Relaxed structures from a DFT study of W on Ru's site at the I2 stacking fault on (0001) in Ru (P63/mmc)

They can include metastable forms and reference structures, such as a clean host or a free molecule. Learned potentials proposed many of the starting structures, and made any amorphous part.

A guest at one site (Ru143W), relaxed in r2SCAN:
144
Lattice="8.1128 -4.6839 0 0 9.3679 0 -1.3521 -0.7807 25.6536" pbc="T T T"
Ru 6.762 -3.901 2.086
Ru 2.705 -1.561 2.087
Ru 5.411 -1.561 2.085
Ru 1.354 0.782 2.092
Ru 4.058 0.782 2.087
Ru 6.762 0.782 2.087
Ru 0.001 3.123 2.087
Ru 2.707 3.123 2.087
Ru 5.409 3.123 2.085
Ru 1.354 5.466 2.085
Ru 4.058 5.465 2.087
Ru 0.002 7.807 2.086
Ru 4.062 -2.341 4.218
Ru 6.764 -2.339 4.221
Ru 0.004 0.002 4.22
Ru 2.708 0.003 4.22
Ru 5.414 0.002 4.218
Ru 1.356 2.344 4.22
Ru 4.06 2.344 4.222
Ru 6.763 2.343 4.218
Ru 0.003 4.688 4.218
Ru 2.709 4.688 4.218
Ru 5.411 4.686 4.218
Ru 1.356 7.028 4.221
Ru 6.758 -3.898 6.351
Ru 2.702 -1.566 6.351
Ru 5.41 -1.561 6.36
Ru 1.353 0.781 6.364
Ru 4.06 0.785 6.352
Ru 6.761 0.781 6.358
Ru -0.005 3.123 6.351
Ru 2.71 3.123 6.352
Ru 5.408 3.122 6.36
Ru 1.353 5.466 6.36
Ru 4.057 5.465 6.358
Ru 0.003 7.802 6.351
Ru 4.059 -2.341 8.469
Ru 6.766 -2.342 8.476
Ru -0.001 -0.001 8.465
Ru 2.709 0 8.467
Ru 5.411 0.001 8.469
Ru 1.354 2.346 8.467
Ru 4.056 2.342 8.476
Ru 6.763 2.343 8.469
Ru 0.002 4.685 8.469
Ru 2.707 4.685 8.469
Ru 5.411 4.686 8.469
Ru 1.354 7.03 8.476
Ru 6.738 -3.908 10.61
Ru 2.703 -1.578 10.608
Ru 5.398 -1.565 10.604
W 1.342 0.775 10.627
Ru 4.061 0.775 10.609
Ru 6.751 0.776 10.608
Ru -0.015 3.13 10.608
Ru 2.701 3.129 10.609
Ru 5.4 3.118 10.605
Ru 1.343 5.458 10.604
Ru 4.047 5.458 10.608
Ru -0.015 7.789 10.61
Ru 5.426 -3.111 12.84
Ru 1.364 -0.788 12.847
Ru 4.062 -0.773 12.838
Ru 6.769 -0.784 12.839
Ru 0 1.575 12.847
Ru 2.721 1.571 12.846
Ru 5.411 1.574 12.838
Ru 1.361 3.904 12.838
Ru 4.068 3.899 12.838
Ru 6.773 3.91 12.84
Ru 0.019 6.254 12.84
Ru 2.705 6.254 12.839
Ru 4.052 -2.344 14.972
Ru 6.755 -2.342 14.98
Ru -0.002 -0.001 14.977
Ru 2.703 -0.001 14.978
Ru 5.406 0.001 14.972
Ru 1.35 2.342 14.978
Ru 4.057 2.342 14.98
Ru 6.76 2.34 14.972
Ru -0.004 4.681 14.972
Ru 2.704 4.682 14.972
Ru 5.406 4.685 14.972
Ru 1.349 7.021 14.98
Ru 5.406 -3.123 17.085
Ru 1.351 -0.781 17.087
Ru 4.056 -0.781 17.084
Ru 6.759 -0.779 17.085
Ru -0.001 1.56 17.087
Ru 2.703 1.561 17.089
Ru 5.409 1.561 17.085
Ru 1.352 3.903 17.084
Ru 4.057 3.904 17.085
Ru 6.761 3.903 17.083
Ru -0.001 6.243 17.085
Ru 2.704 6.243 17.085
Ru 4.052 -2.344 19.223
Ru 6.756 -2.344 19.224
Ru -0.005 -0.003 19.224
Ru 2.701 -0.003 19.223
Ru 5.405 -0.002 19.224
Ru 1.348 2.34 19.223
Ru 4.052 2.34 19.223
Ru 6.757 2.34 19.224
Ru -0.004 4.681 19.223
Ru 2.701 4.682 19.224
Ru 5.405 4.682 19.224
Ru 1.348 7.023 19.224
Ru 5.407 -3.123 21.357
Ru 1.351 -0.782 21.357
Ru 4.055 -0.782 21.356
Ru 6.759 -0.781 21.356
Ru -0.001 1.561 21.357
Ru 2.703 1.561 21.357
Ru 5.407 1.56 21.356
Ru 1.351 3.903 21.356
Ru 4.055 3.902 21.356
Ru 6.759 3.902 21.357
Ru -0.001 6.244 21.357
Ru 2.703 6.244 21.356
Ru 4.054 -2.343 23.484
Ru 6.758 -2.343 23.484
Ru -0.002 -0.001 23.482
Ru 2.702 -0.001 23.484
Ru 5.406 -0.001 23.486
Ru 1.35 2.341 23.484
Ru 4.054 2.341 23.484
Ru 6.759 2.341 23.484
Ru -0.002 4.683 23.484
Ru 2.702 4.682 23.486
Ru 5.406 4.683 23.484
Ru 1.35 7.024 23.484
Ru 2.706 -3.122 25.612
Ru 5.411 -3.121 25.612
Ru -1.349 -0.779 25.612
Ru 1.354 -0.779 25.612
Ru 4.058 -0.779 25.612
Ru 0.002 1.562 25.612
Ru 2.706 1.563 25.612
Ru 5.411 1.563 25.612
Ru -1.35 3.905 25.612
Ru 1.355 3.904 25.612
Ru 4.059 3.905 25.612
Ru 0.003 6.247 25.612

A guest at one site (Ru143W), relaxed in r2SCAN:
144
Lattice="8.1128 -4.6839 0 0 9.3679 0 -1.3521 -0.7807 25.6536" pbc="T T T"
Ru 6.762 -3.903 2.088
Ru 2.705 -1.56 2.085
Ru 5.409 -1.56 2.083
Ru 1.353 0.781 2.089
Ru 4.059 0.782 2.083
Ru 6.762 0.78 2.083
Ru 0.001 3.123 2.085
Ru 2.706 3.124 2.083
Ru 5.41 3.124 2.085
Ru 1.354 5.464 2.083
Ru 4.057 5.466 2.083
Ru 0.001 7.807 2.088
Ru 4.06 -2.34 4.219
Ru 6.768 -2.333 4.212
Ru 0.003 0.002 4.23
Ru 2.712 -0.004 4.212
Ru 5.412 0.002 4.218
Ru 4.06 2.344 4.219
Ru 6.757 2.343 4.212
Ru 1.353 2.351 4.212
Ru 0.004 4.686 4.219
Ru 2.708 4.686 4.218
Ru 5.408 4.68 4.212
Ru 1.364 7.027 4.212
Ru 6.755 -3.899 6.354
Ru 2.703 -1.561 6.36
Ru 5.408 -1.562 6.359
Ru 1.359 0.785 6.354
Ru 4.056 0.782 6.359
Ru 6.762 0.781 6.358
Ru 0 3.122 6.36
Ru 2.705 3.122 6.359
Ru 5.41 3.123 6.36
Ru 1.352 5.464 6.359
Ru 4.057 5.466 6.358
Ru 0.001 7.8 6.354
Ru 4.058 -2.341 8.472
Ru 6.766 -2.33 8.476
W 0.003 0.002 8.488
Ru 2.715 -0.008 8.476
Ru 5.41 0.001 8.475
Ru 4.059 2.343 8.471
Ru 6.751 2.34 8.475
Ru 1.351 2.355 8.476
Ru 0.002 4.685 8.472
Ru 2.706 4.685 8.475
Ru 5.402 4.677 8.475
Ru 1.365 7.024 8.476
Ru 6.738 -3.902 10.623
Ru 2.69 -1.565 10.612
Ru 5.395 -1.568 10.607
Ru 1.356 0.783 10.626
Ru 4.047 0.78 10.607
Ru 6.755 0.773 10.607
Ru -0.01 3.112 10.612
Ru 2.699 3.115 10.607
Ru 5.404 3.12 10.612
Ru 1.34 5.456 10.607
Ru 4.047 5.464 10.607
Ru -0.01 7.786 10.623
Ru 5.41 -3.112 12.845
Ru 1.358 -0.774 12.841
Ru 4.066 -0.773 12.843
Ru 6.769 -0.777 12.842
Ru 0.009 1.563 12.841
Ru 2.72 1.57 12.843
Ru 5.421 1.567 12.844
Ru 1.363 3.908 12.843
Ru 4.067 3.911 12.844
Ru 6.773 3.91 12.84
Ru 0.01 6.241 12.845
Ru 2.711 6.251 12.842
Ru 4.055 -2.343 14.971
Ru 6.758 -2.344 14.975
Ru -0.002 -0.001 14.973
Ru 2.703 -0.001 14.974
Ru 5.406 -0.001 14.972
Ru 1.351 2.341 14.974
Ru 4.054 2.341 14.97
Ru 6.759 2.341 14.974
Ru -0.002 4.683 14.971
Ru 2.702 4.683 14.972
Ru 5.407 4.683 14.974
Ru 1.35 7.025 14.975
Ru 5.408 -3.123 17.085
Ru 1.352 -0.781 17.085
Ru 4.056 -0.78 17.085
Ru 6.759 -0.781 17.085
Ru -0.001 1.562 17.085
Ru 2.703 1.561 17.084
Ru 5.408 1.561 17.085
Ru 1.352 3.903 17.085
Ru 4.056 3.903 17.085
Ru 6.76 3.903 17.084
Ru -0.001 6.245 17.085
Ru 2.703 6.244 17.085
Ru 4.053 -2.343 19.221
Ru 6.757 -2.345 19.223
Ru -0.004 -0.002 19.223
Ru 2.701 -0.002 19.223
Ru 5.405 -0.002 19.222
Ru 1.349 2.34 19.223
Ru 4.053 2.34 19.222
Ru 6.758 2.34 19.224
Ru -0.003 4.681 19.221
Ru 2.7 4.682 19.222
Ru 5.405 4.682 19.224
Ru 1.347 7.024 19.223
Ru 5.407 -3.122 21.355
Ru 1.351 -0.782 21.355
Ru 4.055 -0.781 21.355
Ru 6.76 -0.781 21.355
Ru -0.001 1.561 21.355
Ru 2.704 1.561 21.355
Ru 5.407 1.56 21.355
Ru 1.351 3.903 21.355
Ru 4.055 3.902 21.355
Ru 6.76 3.903 21.354
Ru -0.001 6.244 21.355
Ru 2.703 6.245 21.355
Ru 4.054 -2.343 23.482
Ru 6.758 -2.344 23.483
Ru -0.003 -0.002 23.483
Ru 2.702 -0.001 23.483
Ru 5.407 -0.001 23.483
Ru 1.35 2.34 23.483
Ru 4.055 2.341 23.482
Ru 6.759 2.342 23.483
Ru -0.002 4.683 23.482
Ru 2.702 4.683 23.483
Ru 5.408 4.682 23.483
Ru 1.349 7.025 23.483
Ru 2.706 -3.121 25.609
Ru 5.412 -3.121 25.611
Ru -1.35 -0.779 25.617
Ru 1.354 -0.78 25.611
Ru 4.059 -0.779 25.611
Ru 0.001 1.563 25.611
Ru 2.707 1.563 25.609
Ru 5.41 1.563 25.611
Ru -1.35 3.905 25.609
Ru 1.355 3.904 25.611
Ru 4.059 3.904 25.611
Ru 0.003 6.247 25.611

A guest at one site (Ru143W), relaxed in r2SCAN:
144
Lattice="8.1128 -4.6839 0 0 9.3679 0 -1.3521 -0.7807 25.6536" pbc="T T T"
Ru 6.758 -3.897 2.079
Ru 2.703 -1.567 2.078
Ru 5.409 -1.56 2.084
Ru 1.354 0.782 2.097
Ru 4.062 0.787 2.079
Ru 6.762 0.782 2.084
Ru -0.005 3.124 2.078
Ru 2.713 3.124 2.079
Ru 5.411 3.124 2.084
Ru 1.354 5.465 2.084
Ru 4.058 5.465 2.084
Ru 0.005 7.801 2.079
Ru 4.061 -2.338 4.22
Ru 6.765 -2.339 4.22
Ru -0.004 -0.002 4.211
Ru 2.716 -0.003 4.213
Ru 5.411 0.001 4.22
Ru 4.061 2.345 4.22
Ru 6.764 2.346 4.219
Ru 1.356 2.353 4.213
Ru 0.006 4.686 4.22
Ru 2.706 4.686 4.22
Ru 5.414 4.685 4.219
Ru 1.357 7.028 4.22
Ru 6.752 -3.894 6.36
Ru 2.702 -1.574 6.361
Ru 5.409 -1.561 6.362
W 1.353 0.781 6.367
Ru 4.067 0.79 6.361
Ru 6.761 0.781 6.363
Ru -0.012 3.127 6.361
Ru 2.718 3.127 6.361
Ru 5.409 3.123 6.362
Ru 1.353 5.465 6.362
Ru 4.057 5.465 6.363
Ru 0.004 7.794 6.36
Ru 4.059 -2.339 8.477
Ru 6.764 -2.341 8.478
Ru -0.006 -0.004 8.483
Ru 2.715 -0.004 8.483
Ru 5.41 0 8.477
Ru 4.058 2.343 8.479
Ru 6.762 2.345 8.477
Ru 1.354 2.353 8.483
Ru 0.004 4.685 8.477
Ru 2.705 4.685 8.477
Ru 5.412 4.684 8.477
Ru 1.354 7.028 8.478
Ru 6.744 -3.907 10.622
Ru 2.695 -1.575 10.622
Ru 5.398 -1.566 10.609
Ru 1.343 0.775 10.59
Ru 4.054 0.777 10.623
Ru 6.751 0.775 10.611
Ru -0.016 3.122 10.622
Ru 2.7 3.122 10.623
Ru 5.399 3.117 10.609
Ru 1.343 5.458 10.609
Ru 4.047 5.459 10.611
Ru -0.011 7.794 10.622
Ru 5.419 -3.119 12.839
Ru 1.361 -0.775 12.842
Ru 4.065 -0.774 12.84
Ru 6.772 -0.775 12.839
Ru 0.009 1.566 12.842
Ru 2.714 1.567 12.843
Ru 5.416 1.564 12.838
Ru 1.362 3.907 12.84
Ru 4.063 3.908 12.838
Ru 6.774 3.911 12.84
Ru 0.009 6.252 12.839
Ru 2.715 6.252 12.839
Ru 4.054 -2.343 14.973
Ru 6.758 -2.343 14.972
Ru -0.002 -0.001 14.973
Ru 2.702 -0.001 14.973
Ru 5.407 -0.001 14.973
Ru 1.35 2.34 14.973
Ru 4.054 2.341 14.972
Ru 6.759 2.34 14.973
Ru -0.002 4.683 14.973
Ru 2.703 4.683 14.973
Ru 5.406 4.683 14.973
Ru 1.35 7.025 14.972
Ru 5.408 -3.123 17.084
Ru 1.352 -0.781 17.084
Ru 4.056 -0.781 17.084
Ru 6.759 -0.781 17.084
Ru -0.001 1.561 17.084
Ru 2.704 1.561 17.085
Ru 5.408 1.561 17.084
Ru 1.352 3.903 17.084
Ru 4.056 3.903 17.084
Ru 6.76 3.903 17.084
Ru -0.001 6.245 17.084
Ru 2.704 6.244 17.084
Ru 4.052 -2.344 19.221
Ru 6.756 -2.344 19.221
Ru -0.004 -0.002 19.221
Ru 2.7 -0.002 19.221
Ru 5.404 -0.002 19.222
Ru 1.348 2.34 19.221
Ru 4.053 2.34 19.221
Ru 6.757 2.34 19.221
Ru -0.004 4.681 19.221
Ru 2.7 4.681 19.222
Ru 5.405 4.682 19.221
Ru 1.348 7.023 19.221
Ru 5.407 -3.123 21.353
Ru 1.35 -0.782 21.354
Ru 4.055 -0.782 21.354
Ru 6.759 -0.781 21.353
Ru -0.002 1.56 21.354
Ru 2.703 1.561 21.354
Ru 5.407 1.561 21.353
Ru 1.351 3.902 21.354
Ru 4.055 3.903 21.353
Ru 6.76 3.903 21.354
Ru -0.002 6.244 21.353
Ru 2.703 6.244 21.353
Ru 4.054 -2.343 23.481
Ru 6.757 -2.344 23.482
Ru -0.002 -0.001 23.486
Ru 2.702 0 23.482
Ru 5.406 -0.001 23.482
Ru 1.351 2.34 23.482
Ru 4.054 2.341 23.481
Ru 6.76 2.341 23.482
Ru -0.002 4.682 23.481
Ru 2.702 4.683 23.482
Ru 5.407 4.684 23.482
Ru 1.349 7.024 23.482
Ru 2.707 -3.122 25.608
Ru 5.411 -3.121 25.61
Ru -1.35 -0.779 25.611
Ru 1.355 -0.779 25.611
Ru 4.059 -0.779 25.608
Ru 0.002 1.563 25.611
Ru 2.706 1.562 25.61
Ru 5.411 1.562 25.608
Ru -1.35 3.906 25.608
Ru 1.355 3.905 25.608
Ru 4.058 3.905 25.608
Ru 0.002 6.247 25.61

A guest at one site (Ru143W), relaxed in r2SCAN:
144
Lattice="8.1128 -4.6839 0 0 9.3679 0 -1.3521 -0.7807 25.6536" pbc="T T T"
Ru 6.752 -3.894 2.089
Ru 2.703 -1.574 2.089
Ru 5.41 -1.56 2.089
W 1.353 0.781 2.091
Ru 4.068 0.791 2.089
Ru 6.762 0.782 2.089
Ru -0.012 3.128 2.089
Ru 2.719 3.128 2.089
Ru 5.41 3.124 2.088
Ru 1.353 5.465 2.089
Ru 4.058 5.465 2.089
Ru 0.004 7.794 2.089
Ru 4.061 -2.338 4.227
Ru 6.765 -2.339 4.225
Ru -0.003 -0.002 4.232
Ru 2.715 -0.002 4.231
Ru 5.412 0.001 4.227
Ru 4.061 2.345 4.226
Ru 6.764 2.346 4.227
Ru 1.356 2.353 4.231
Ru 0.006 4.687 4.227
Ru 2.707 4.686 4.227
Ru 5.413 4.685 4.227
Ru 1.356 7.028 4.225
Ru 6.758 -3.898 6.372
Ru 2.701 -1.567 6.372
Ru 5.408 -1.561 6.366
Ru 1.353 0.781 6.355
Ru 4.06 0.786 6.372
Ru 6.761 0.781 6.367
Ru -0.006 3.123 6.372
Ru 2.711 3.123 6.372
Ru 5.41 3.123 6.366
Ru 1.352 5.464 6.366
Ru 4.057 5.465 6.367
Ru 0.003 7.801 6.372
Ru 4.059 -2.342 8.48
Ru 6.763 -2.341 8.478
Ru 0.002 0.001 8.476
Ru 2.706 0.001 8.477
Ru 5.411 0 8.48
Ru 1.354 2.342 8.477
Ru 4.058 2.343 8.479
Ru 6.761 2.343 8.48
Ru 0.002 4.686 8.48
Ru 2.706 4.686 8.48
Ru 5.409 4.684 8.48
Ru 1.354 7.028 8.478
Ru 6.751 -3.909 10.61
Ru 2.694 -1.568 10.61
Ru 5.397 -1.566 10.612
Ru 1.341 0.774 10.602
Ru 4.047 0.775 10.61
Ru 6.751 0.775 10.61
Ru -0.011 3.117 10.61
Ru 2.694 3.117 10.61
Ru 5.399 3.117 10.612
Ru 1.343 5.457 10.612
Ru 4.047 5.459 10.61
Ru -0.009 7.801 10.61
Ru 5.419 -3.116 12.84
Ru 1.363 -0.776 12.839
Ru 4.067 -0.776 12.837
Ru 6.771 -0.776 12.838
Ru 0.01 1.569 12.839
Ru 2.715 1.567 12.839
Ru 5.417 1.568 12.838
Ru 1.361 3.91 12.837
Ru 4.066 3.907 12.838
Ru 6.771 3.909 12.839
Ru 0.011 6.251 12.84
Ru 2.713 6.252 12.838
Ru 4.054 -2.343 14.97
Ru 6.759 -2.343 14.97
Ru -0.002 -0.001 14.968
Ru 2.702 -0.001 14.97
Ru 5.406 -0.001 14.97
Ru 1.35 2.34 14.97
Ru 4.054 2.341 14.97
Ru 6.759 2.341 14.969
Ru -0.002 4.683 14.97
Ru 2.702 4.682 14.97
Ru 5.407 4.683 14.969
Ru 1.35 7.025 14.97
Ru 5.409 -3.123 17.08
Ru 1.351 -0.781 17.082
Ru 4.056 -0.781 17.081
Ru 6.76 -0.781 17.081
Ru -0.001 1.56 17.082
Ru 2.704 1.561 17.081
Ru 5.408 1.561 17.081
Ru 1.352 3.903 17.081
Ru 4.056 3.903 17.081
Ru 6.761 3.904 17.081
Ru -0.001 6.246 17.08
Ru 2.704 6.245 17.081
Ru 4.053 -2.344 19.217
Ru 6.756 -2.345 19.219
Ru -0.004 -0.002 19.224
Ru 2.7 -0.001 19.219
Ru 5.405 -0.002 19.218
Ru 1.349 2.339 19.219
Ru 4.053 2.34 19.217
Ru 6.758 2.34 19.219
Ru -0.004 4.682 19.217
Ru 2.701 4.682 19.218
Ru 5.405 4.683 19.219
Ru 1.347 7.023 19.219
Ru 4.056 -0.782 21.35
Ru 6.759 -0.78 21.349
Ru 5.407 1.56 21.349
Ru 1.351 3.904 21.35
Ru 4.054 3.903 21.349
Ru 2.704 6.243 21.349
Ru 5.407 -3.124 21.351
Ru 1.351 -0.781 21.353
Ru -0.001 1.561 21.353
Ru 2.703 1.56 21.351
Ru 6.759 3.902 21.353
Ru -0.002 6.244 21.351
Ru 4.054 -2.343 23.48
Ru 6.751 -2.343 23.474
Ru -0.002 -0.001 23.49
Ru 2.706 0.004 23.474
Ru 5.406 -0.002 23.48
Ru 1.357 2.341 23.474
Ru 4.055 2.341 23.48
Ru 6.762 2.334 23.474
Ru -0.002 4.682 23.48
Ru 2.702 4.683 23.48
Ru 5.403 4.689 23.474
Ru 1.346 7.018 23.474
Ru 2.708 -3.12 25.609
Ru 5.411 -3.121 25.611
Ru 1.361 -0.784 25.605
Ru 4.058 -0.781 25.609
Ru 0.002 1.571 25.605
Ru 2.707 1.563 25.611
Ru 5.41 1.564 25.609
Ru -1.348 3.905 25.609
Ru 1.353 3.905 25.609
Ru 4.06 3.903 25.609
Ru 6.756 3.901 25.604
Ru 0.003 6.247 25.611

A guest at one site (Ru143W), relaxed in r2SCAN:
144
Lattice="8.1128 -4.6839 0 0 9.3679 0 -1.3521 -0.7807 25.6536" pbc="T T T"
Ru 6.754 -3.898 2.099
Ru 2.706 -1.561 2.092
Ru 5.409 -1.562 2.093
Ru 1.362 0.786 2.099
Ru 4.057 0.783 2.093
Ru 6.764 0.782 2.092
Ru 0.001 3.124 2.092
Ru 2.707 3.122 2.093
Ru 5.409 3.123 2.092
Ru 1.352 5.465 2.093
Ru 4.059 5.467 2.092
Ru 0.002 7.798 2.099
Ru 4.061 -2.34 4.227
Ru 6.768 -2.333 4.233
Ru 0.004 0.002 4.215
Ru 2.712 -0.004 4.233
Ru 5.413 0.002 4.228
Ru 4.06 2.344 4.227
Ru 6.757 2.344 4.233
Ru 1.352 2.351 4.233
Ru 0.004 4.687 4.227
Ru 2.708 4.686 4.228
Ru 5.408 4.68 4.233
Ru 1.363 7.028 4.233
Ru 6.761 -3.903 6.364
Ru 2.704 -1.561 6.366
Ru 5.408 -1.56 6.367
Ru 1.352 0.781 6.364
Ru 4.058 0.781 6.367
Ru 6.761 0.78 6.367
Ru 0.001 3.122 6.366
Ru 2.706 3.124 6.367
Ru 5.409 3.123 6.366
Ru 1.353 5.464 6.367
Ru 4.056 5.465 6.367
Ru 0 7.807 6.364
Ru 4.058 -2.341 8.478
Ru 6.763 -2.34 8.476
Ru 0.002 0.001 8.474
Ru 2.706 0 8.477
Ru 5.41 0.001 8.477
Ru 1.353 2.344 8.477
Ru 4.059 2.343 8.478
Ru 6.762 2.344 8.476
Ru 0.002 4.685 8.478
Ru 2.706 4.685 8.477
Ru 5.411 4.684 8.476
Ru 1.355 7.027 8.476
Ru 6.75 -3.908 10.608
Ru 2.693 -1.567 10.609
Ru 5.398 -1.567 10.609
Ru 1.342 0.775 10.608
Ru 4.047 0.776 10.609
Ru 6.751 0.775 10.609
Ru -0.01 3.116 10.609
Ru 2.695 3.117 10.609
Ru 5.4 3.117 10.61
Ru 1.342 5.459 10.609
Ru 4.047 5.459 10.609
Ru -0.01 7.8 10.608
Ru 5.418 -3.115 12.836
Ru 1.362 -0.776 12.836
Ru 4.067 -0.775 12.837
Ru 6.77 -0.775 12.837
Ru 0.009 1.568 12.836
Ru 2.714 1.567 12.836
Ru 5.418 1.567 12.836
Ru 1.362 3.909 12.837
Ru 4.066 3.909 12.836
Ru 6.771 3.909 12.836
Ru 0.011 6.25 12.836
Ru 2.714 6.251 12.837
Ru 4.055 -2.343 14.968
Ru 6.759 -2.343 14.969
Ru -0.003 -0.002 14.969
Ru 2.702 -0.001 14.968
Ru 5.407 -0.001 14.968
Ru 1.35 2.34 14.968
Ru 4.055 2.341 14.968
Ru 6.759 2.342 14.969
Ru -0.002 4.683 14.968
Ru 2.703 4.683 14.968
Ru 5.408 4.683 14.969
Ru 1.35 7.025 14.969
Ru 5.408 -3.123 17.08
Ru 1.351 -0.782 17.08
Ru 4.056 -0.781 17.079
Ru 6.76 -0.781 17.079
Ru -0.001 1.561 17.08
Ru 2.704 1.561 17.079
Ru 5.408 1.562 17.08
Ru 1.352 3.903 17.079
Ru 4.056 3.902 17.08
Ru 6.761 3.903 17.085
Ru 0 6.245 17.08
Ru 2.703 6.245 17.079
Ru 4.052 -2.343 19.215
Ru 6.757 -2.345 19.218
Ru -0.004 -0.002 19.22
Ru 2.701 -0.002 19.215
Ru 5.404 -0.003 19.216
Ru 1.349 2.341 19.215
Ru 4.053 2.34 19.217
Ru 6.757 2.34 19.22
Ru -0.003 4.681 19.215
Ru 2.7 4.682 19.216
Ru 5.405 4.682 19.22
Ru 1.348 7.024 19.218
Ru 5.41 -3.117 21.345
Ru 1.356 -0.787 21.345
Ru 4.055 -0.781 21.35
Ru -0.004 1.568 21.345
Ru 5.4 1.56 21.345
Ru 1.351 3.902 21.35
Ru 4.051 3.897 21.345
Ru 0.005 6.243 21.345
Ru 6.76 -0.78 21.351
Ru 2.702 1.56 21.351
Ru 6.759 3.902 21.362
Ru 2.704 6.244 21.351
Ru 4.053 -2.345 23.481
Ru 6.758 -2.343 23.482
Ru 0.005 0.003 23.473
Ru 2.701 0 23.481
Ru 5.408 -0.001 23.481
Ru 1.35 2.339 23.481
Ru 4.054 2.34 23.482
Ru 6.759 2.332 23.475
Ru -0.004 4.683 23.481
Ru 2.703 4.684 23.481
Ru 5.399 4.687 23.475
Ru 1.35 7.024 23.482
Ru 2.707 -3.121 25.613
Ru 5.414 -3.108 25.614
W -1.35 -0.779 25.617
Ru 1.364 -0.789 25.614
Ru 4.059 -0.779 25.613
Ru -0.001 1.576 25.614
Ru 2.707 1.563 25.613
Ru 5.398 1.559 25.613
Ru -1.35 3.905 25.613
Ru 1.354 3.904 25.613
Ru 4.049 3.896 25.613
Ru 0.015 6.243 25.614
